Relaxed structures: Im-3m Mo(100) on Fm-3m BaO(100)

8 cells of Mo(100) on 5 of BaO(100), with [011] along [01-3]; the film is strained by −2.1% and −2.1% in the plane and +1.4% along its normal. The learned potential PET-MAD placed the film on the substrate, for up to three pairs of terminations. DFT then relaxed up to 6 Å on each side of the interface, with the rest of the substrate held and the rest of the film rigid, and the same atoms of each slab alone.

The interface (Ba35Mo64O35), relaxed in r2SCAN+rVV10:
134
Lattice="3.9007 7.8013 0 -7.8013 3.9007 0 0 0 43.2" pbc="T T F"
Ba -3.901 3.9 6.535
Ba 0 3.9 6.535
Ba -3.901 7.8 6.535
Ba -0.001 7.8 6.535
Ba 3.9 7.8 6.535
O -1.955 1.942 6.673
O -5.856 5.843 6.673
O -1.955 5.843 6.673
O 1.946 5.843 6.673
O -1.955 9.743 6.673
O -0.007 0.004 9.207
O -3.908 3.905 9.207
O -0.007 3.905 9.207
O -3.908 7.806 9.207
O -0.007 7.806 9.207
Ba -1.947 1.954 9.265
Ba -5.848 5.855 9.265
Ba -1.947 5.855 9.265
Ba 1.953 5.855 9.265
Ba -1.947 9.755 9.265
Ba 0 0 12.045
O -1.95 1.95 12.045
Ba -3.901 3.901 12.045
Ba 0 3.901 12.045
O -5.851 5.851 12.045
O -1.95 5.851 12.045
O 1.95 5.851 12.045
Ba -3.901 7.801 12.045
Ba 0 7.801 12.045
O -1.95 9.752 12.045
O 0 0 14.803
Ba -1.95 1.95 14.803
O -3.901 3.901 14.803
O 0 3.901 14.803
Ba -5.851 5.851 14.803
Ba -1.95 5.851 14.803
Ba 1.95 5.851 14.803
O -3.901 7.801 14.803
O 0 7.801 14.803
Ba -1.95 9.752 14.803
Ba 0 0 17.561
O -1.95 1.95 17.561
Ba -3.901 3.901 17.561
Ba 0 3.901 17.561
O -5.851 5.851 17.561
O -1.95 5.851 17.561
O 1.95 5.851 17.561
Ba -3.901 7.801 17.561
Ba 0 7.801 17.561
O -1.95 9.752 17.561
O -0.007 3.945 20.209
Ba -1.949 5.839 20.247
Ba -1.95 1.931 20.281
O -3.913 3.947 20.308
Ba -5.86 5.832 20.298
Ba 1.966 5.87 20.32
O -3.887 7.796 20.255
O -3.885 11.691 20.294
O -0.061 7.768 20.377
Ba -1.988 9.756 20.357
O -1.912 1.977 22.863
Ba 0.183 3.854 22.896
Ba -3.968 3.859 22.994
Ba -3.914 7.769 23.003
Ba -0.014 7.806 23.087
O 1.925 5.759 23.241
Ba 3.82 7.817 23.151
O -2.213 9.816 23.225
O -5.766 5.86 23.261
O -1.954 5.826 23.689
Mo -1.499 2.189 24.916
Mo -1.547 4.524 25.363
Mo 1.747 5.48 25.355
Mo -5.559 6.042 25.388
Mo -2.82 9.862 25.352
Mo -2.349 7.022 25.591
Mo -4.228 3.2 25.697
Mo 0.634 8.095 25.728
Mo 0.513 3.239 26.795
Mo 2.598 7.143 26.945
Mo -4.365 8.087 26.863
Mo -6.31 4.221 26.958
Mo -3.4 5.202 27.044
Mo -0.369 6.191 27.071
Mo -1.401 9.058 27.127
Mo -2.401 2.294 27.209
Mo -0.4 1.292 28.646
Mo 1.543 5.165 28.603
Mo -5.334 6.175 28.622
Mo -3.353 10.043 28.629
Mo -4.365 3.255 28.712
Mo -1.386 4.247 28.655
Mo -2.398 7.126 28.691
Mo 0.569 8.08 28.739
Mo -2.364 2.274 30.241
Mo 0.548 3.239 30.171
Mo -6.291 4.217 30.2
Mo -3.365 5.194 30.2
Mo -0.414 6.151 30.219
Mo 2.504 7.136 30.184
Mo -4.336 8.115 30.17
Mo -1.402 9.084 30.219
Mo -0.43 1.284 31.825
Mo -4.331 3.234 31.825
Mo -1.405 4.209 31.825
Mo 1.52 5.184 31.825
Mo -5.306 6.16 31.825
Mo -2.381 7.135 31.825
Mo 0.545 8.11 31.825
Mo -3.356 10.06 31.825
Mo -2.38 2.26 33.388
Mo 0.546 3.236 33.388
Mo -6.28 4.211 33.388
Mo -3.355 5.186 33.388
Mo -0.429 6.161 33.388
Mo 2.496 7.136 33.388
Mo -4.33 8.111 33.388
Mo -1.404 9.087 33.388
Mo -0.427 1.284 35.067
Mo -4.328 3.235 35.067
Mo -1.402 4.21 35.067
Mo 1.523 5.185 35.067
Mo -5.303 6.16 35.067
Mo -2.377 7.136 35.067
Mo 0.548 8.111 35.067
Mo -3.353 10.061 35.067
Mo -2.372 2.26 36.473
Mo 0.554 3.235 36.473
Mo -6.272 4.21 36.473
Mo -3.347 5.185 36.473
Mo -0.421 6.161 36.473
Mo 2.504 7.136 36.473
Mo -4.322 8.111 36.473
Mo -1.396 9.086 36.473

The strained slab of Im-3m Mo(100) alone (Mo64), relaxed in r2SCAN+rVV10:
64
Lattice="3.9007 7.8013 0 -7.8013 3.9007 0 0 0 24" pbc="T T F"
Mo -0.33 1.003 6.542
Mo -4.231 2.955 6.538
Mo 0.87 8.313 6.54
Mo -3.019 10.257 6.54
Mo -1.216 4.142 6.623
Mo 1.755 5.171 6.622
Mo -5.106 6.087 6.623
Mo -2.144 7.127 6.623
Mo 0.769 3.211 7.972
Mo -3.132 5.162 7.976
Mo -0.223 6.102 7.973
Mo -4.124 8.053 7.974
Mo -2.148 2.25 8.057
Mo -6.051 4.202 8.058
Mo 2.694 7.062 8.056
Mo -1.205 9.014 8.059
Mo -0.21 1.255 9.664
Mo -4.111 3.205 9.663
Mo -1.184 4.18 9.685
Mo 1.729 5.133 9.684
Mo -5.086 6.131 9.685
Mo -2.171 7.084 9.685
Mo 0.755 8.058 9.663
Mo -3.147 10.009 9.663
Mo -2.164 2.222 11.215
Mo 0.759 3.191 11.205
Mo -6.064 4.172 11.215
Mo -3.142 5.142 11.205
Mo -0.213 6.122 11.205
Mo 2.709 7.091 11.215
Mo -4.114 8.072 11.205
Mo -1.192 9.042 11.216
Mo -0.215 1.243 12.834
Mo -4.116 3.194 12.834
Mo -1.19 4.169 12.834
Mo 1.735 5.144 12.834
Mo -5.091 6.119 12.834
Mo -2.165 7.095 12.834
Mo 0.76 8.07 12.834
Mo -3.141 10.02 12.834
Mo -2.164 2.22 14.397
Mo 0.761 3.195 14.397
Mo -6.065 4.171 14.397
Mo -3.14 5.146 14.397
Mo -0.214 6.121 14.397
Mo 2.712 7.096 14.397
Mo -4.115 8.071 14.397
Mo -1.189 9.046 14.397
Mo -0.212 1.244 16.076
Mo -4.112 3.195 16.076
Mo -1.187 4.17 16.076
Mo 1.739 5.145 16.076
Mo -5.088 6.12 16.076
Mo -2.162 7.095 16.076
Mo 0.763 8.07 16.076
Mo -3.137 10.021 16.076
Mo -2.156 2.22 17.482
Mo 0.769 3.195 17.482
Mo -6.057 4.17 17.482
Mo -3.131 5.145 17.482
Mo -0.206 6.12 17.482
Mo 2.72 7.096 17.482
Mo -4.107 8.071 17.482
Mo -1.181 9.046 17.482
